Relaxed structures: RhSn4

Biaxial strain was applied to RhSn4 in the (11-20) plane. Positive strain is tensile. The atoms and the rest of the lattice relaxed, so that the only stress is the imposed one.

RhSn4 (P3121), relaxed in r2SCAN:
{"group": "P3_121", "cell": {"a": 6.835, "c": 8.653}, "sites": [["Rh", "3a", 0, 0.3119, "2/3"], ["Sn", "3b", 0, 0.0824, "1/6"], ["Sn", "3b", 0, 0.627, "1/6"], ["Sn", "6c", 0.2372, 0.4972, 0.9321]]}

RhSn4 (P3121), relaxed in PBEsol:
{"group": "P3_121", "cell": {"a": 6.771, "c": 8.614}, "sites": [["Rh", "3a", 0, 0.3092, "2/3"], ["Sn", "3b", 0, 0.0932, "1/6"], ["Sn", "3b", 0, 0.631, "1/6"], ["Sn", "6c", 0.2378, 0.5004, 0.9295]]}

RhSn4 (P3121), relaxed in HSE06:
{"group": "P3_121", "cell": {"a": 6.805, "c": 8.615}, "sites": [["Rh", "3a", 0, 0.3131, "2/3"], ["Sn", "3b", 0, 0.0857, "1/6"], ["Sn", "3b", 0, 0.6293, "1/6"], ["Sn", "6c", 0.2368, 0.499, 0.9302]]}

RhSn4 (P3121), -1% biaxial strain in the (11-20) plane, relaxed in r2SCAN:
{"group": "C2", "cell": {"a": 11.718, "b": 6.894, "c": 8.567, "beta": 90.0}, "sites": [["Rh", "2a", 0, 0.6885, 0], ["Rh", "4c", 0.1557, 0.1562, 0.3332], ["Sn", "2b", 0, 0.3708, 0.5], ["Sn", "2b", 0, 0.9177, 0.5], ["Sn", "4c", 0.0427, 0.0411, 0.8339], ["Sn", "4c", 0.1177, 0.6213, 0.7334], ["Sn", "4c", 0.1296, 0.3678, 0.068], ["Sn", "4c", 0.1864, 0.8142, 0.1685], ["Sn", "4c", 0.2495, 0.0109, 0.5992]]}

RhSn4 (P3121), -1% biaxial strain in the (11-20) plane, relaxed in PBEsol:
{"group": "C2", "cell": {"a": 11.611, "b": 6.838, "c": 8.528, "beta": 90.0}, "sites": [["Rh", "2a", 0, 0.6909, 0], ["Rh", "4c", 0.1545, 0.1549, 0.3331], ["Sn", "2b", 0, 0.3672, 0.5], ["Sn", "2b", 0, 0.9078, 0.5], ["Sn", "4c", 0.0478, 0.0461, 0.8343], ["Sn", "4c", 0.1179, 0.6186, 0.7359], ["Sn", "4c", 0.1309, 0.37, 0.0705], ["Sn", "4c", 0.1846, 0.8159, 0.169], ["Sn", "4c", 0.2489, 0.5116, 0.4035]]}

RhSn4 (P3121), -1% biaxial strain in the (11-20) plane, relaxed in HSE06:
{"group": "C2", "cell": {"a": 11.671, "b": 6.865, "c": 8.527, "beta": 90.0}, "sites": [["Rh", "2a", 0, 0.6872, 0], ["Rh", "4c", 0.1563, 0.1568, 0.3333], ["Sn", "2b", 0, 0.3688, 0.5], ["Sn", "2b", 0, 0.9149, 0.5], ["Sn", "4c", 0.0442, 0.0426, 0.834], ["Sn", "4c", 0.1176, 0.6193, 0.7352], ["Sn", "4c", 0.1307, 0.3687, 0.0698], ["Sn", "4c", 0.1853, 0.8152, 0.1686], ["Sn", "4c", 0.2497, 0.512, 0.4026]]}

RhSn4 (P3121), +1% biaxial strain in the (11-20) plane, relaxed in r2SCAN:
{"group": "C2", "cell": {"a": 11.955, "b": 6.778, "c": 8.74, "beta": 90.0}, "sites": [["Rh", "2a", 0, 0.688, 0], ["Rh", "4c", 0.1561, 0.1556, 0.3334], ["Sn", "2b", 0, 0.3753, 0.5], ["Sn", "2b", 0, 0.9175, 0.5], ["Sn", "4c", 0.0398, 0.0414, 0.8328], ["Sn", "4c", 0.1194, 0.6214, 0.7357], ["Sn", "4c", 0.1304, 0.3667, 0.0678], ["Sn", "4c", 0.1865, 0.8128, 0.165], ["Sn", "4c", 0.2478, 0.0117, 0.5984]]}

RhSn4 (P3121), +1% biaxial strain in the (11-20) plane, relaxed in PBEsol:
{"group": "C2", "cell": {"a": 11.846, "b": 6.707, "c": 8.7, "beta": 90.0}, "sites": [["Rh", "2a", 0, 0.6908, 0], ["Rh", "4c", 0.1547, 0.1543, 0.3335], ["Sn", "2b", 0, 0.3709, 0.5], ["Sn", "2b", 0, 0.9057, 0.5], ["Sn", "4c", 0.0455, 0.0473, 0.8324], ["Sn", "4c", 0.1198, 0.6182, 0.7385], ["Sn", "4c", 0.1318, 0.3683, 0.0705], ["Sn", "4c", 0.1843, 0.8151, 0.1645], ["Sn", "4c", 0.2494, 0.0132, 0.5958]]}

RhSn4 (P3121), +1% biaxial strain in the (11-20) plane, relaxed in HSE06:
{"group": "C2", "cell": {"a": 11.907, "b": 6.748, "c": 8.699, "beta": 90.0}, "sites": [["Rh", "2a", 0, 0.6866, 0], ["Rh", "4c", 0.1568, 0.1563, 0.3334], ["Sn", "2b", 0, 0.3727, 0.5], ["Sn", "2b", 0, 0.9136, 0.5], ["Sn", "4c", 0.0416, 0.0433, 0.8327], ["Sn", "4c", 0.1192, 0.6194, 0.7376], ["Sn", "4c", 0.1316, 0.3673, 0.0697], ["Sn", "4c", 0.1853, 0.8141, 0.1648], ["Sn", "4c", 0.2488, 0.0132, 0.5965]]}

RhSn4 (P3121), +2% biaxial strain in the (11-20) plane, relaxed in r2SCAN:
{"group": "C2", "cell": {"a": 12.074, "b": 6.722, "c": 8.827, "beta": 90.0}, "sites": [["Rh", "2a", 0, 0.688, 0], ["Rh", "4c", 0.1562, 0.1552, 0.3335], ["Sn", "2b", 0, 0.3776, 0.5], ["Sn", "2b", 0, 0.917, 0.5], ["Sn", "4c", 0.0386, 0.0418, 0.8322], ["Sn", "4c", 0.1202, 0.6212, 0.7368], ["Sn", "4c", 0.1309, 0.3663, 0.0676], ["Sn", "4c", 0.1865, 0.8122, 0.1636], ["Sn", "4c", 0.2469, 0.012, 0.598]]}

RhSn4 (P3121), +2% biaxial strain in the (11-20) plane, relaxed in PBEsol:
{"group": "C2", "cell": {"a": 11.963, "b": 6.645, "c": 8.787, "beta": 90.0}, "sites": [["Rh", "2a", 0, 0.6909, 0], ["Rh", "4c", 0.1547, 0.1539, 0.3338], ["Sn", "2b", 0, 0.3728, 0.5], ["Sn", "2b", 0, 0.9044, 0.5], ["Sn", "4c", 0.0446, 0.0481, 0.8316], ["Sn", "4c", 0.1207, 0.6177, 0.7397], ["Sn", "4c", 0.1324, 0.3674, 0.0705], ["Sn", "4c", 0.184, 0.8148, 0.1626], ["Sn", "4c", 0.2485, 0.0141, 0.5956]]}

RhSn4 (P3121), +2% biaxial strain in the (11-20) plane, relaxed in HSE06:
{"group": "C2", "cell": {"a": 12.024, "b": 6.692, "c": 8.785, "beta": 90.0}, "sites": [["Rh", "2a", 0, 0.6865, 0], ["Rh", "4c", 0.1569, 0.1559, 0.3335], ["Sn", "2b", 0, 0.3746, 0.5], ["Sn", "2b", 0, 0.9125, 0.5], ["Sn", "4c", 0.0405, 0.0439, 0.8321], ["Sn", "4c", 0.1199, 0.6191, 0.7388], ["Sn", "4c", 0.1323, 0.3667, 0.0695], ["Sn", "4c", 0.185, 0.8138, 0.1631], ["Sn", "4c", 0.248, 0.0138, 0.5961]]}

RhSn4 (P3121), +2% biaxial strain in the (11-20) plane, other dimensions held, relaxed in r2SCAN:
{"group": "C2", "cell": {"a": 12.074, "b": 6.834, "c": 8.827, "beta": 90.0}, "sites": [["Rh", "2a", 0, 0.6869, 0], ["Rh", "4c", 0.1567, 0.1561, 0.3334], ["Sn", "2b", 0, 0.3764, 0.5], ["Sn", "2b", 0, 0.9218, 0.5], ["Sn", "4c", 0.0376, 0.0392, 0.8328], ["Sn", "4c", 0.1198, 0.6222, 0.7361], ["Sn", "4c", 0.1299, 0.367, 0.0682], ["Sn", "4c", 0.1871, 0.8123, 0.1651], ["Sn", "4c", 0.2476, 0.0107, 0.5979]]}

RhSn4 (P3121), +2% biaxial strain in the (11-20) plane, other dimensions held, relaxed in PBEsol:
{"group": "C2", "cell": {"a": 11.963, "b": 6.771, "c": 8.787, "beta": 90.0}, "sites": [["Rh", "2a", 0, 0.69, 0], ["Rh", "4c", 0.1552, 0.1547, 0.3335], ["Sn", "2b", 0, 0.3709, 0.5], ["Sn", "2b", 0, 0.909, 0.5], ["Sn", "4c", 0.0438, 0.0455, 0.8325], ["Sn", "4c", 0.1202, 0.6189, 0.739], ["Sn", "4c", 0.1313, 0.3687, 0.0711], ["Sn", "4c", 0.1844, 0.8151, 0.1647], ["Sn", "4c", 0.2493, 0.0121, 0.5952]]}

RhSn4 (P3121), +2% biaxial strain in the (11-20) plane, other dimensions held, relaxed in HSE06:
{"group": "C2", "cell": {"a": 12.024, "b": 6.806, "c": 8.785, "beta": 90.0}, "sites": [["Rh", "2a", 0, 0.6853, 0], ["Rh", "4c", 0.1575, 0.1569, 0.3333], ["Sn", "2b", 0, 0.3735, 0.5], ["Sn", "2b", 0, 0.9174, 0.5], ["Sn", "4c", 0.0395, 0.0413, 0.8327], ["Sn", "4c", 0.1195, 0.62, 0.7382], ["Sn", "4c", 0.1312, 0.3677, 0.0702], ["Sn", "4c", 0.1857, 0.8138, 0.1649], ["Sn", "4c", 0.2487, 0.0123, 0.5958]]}
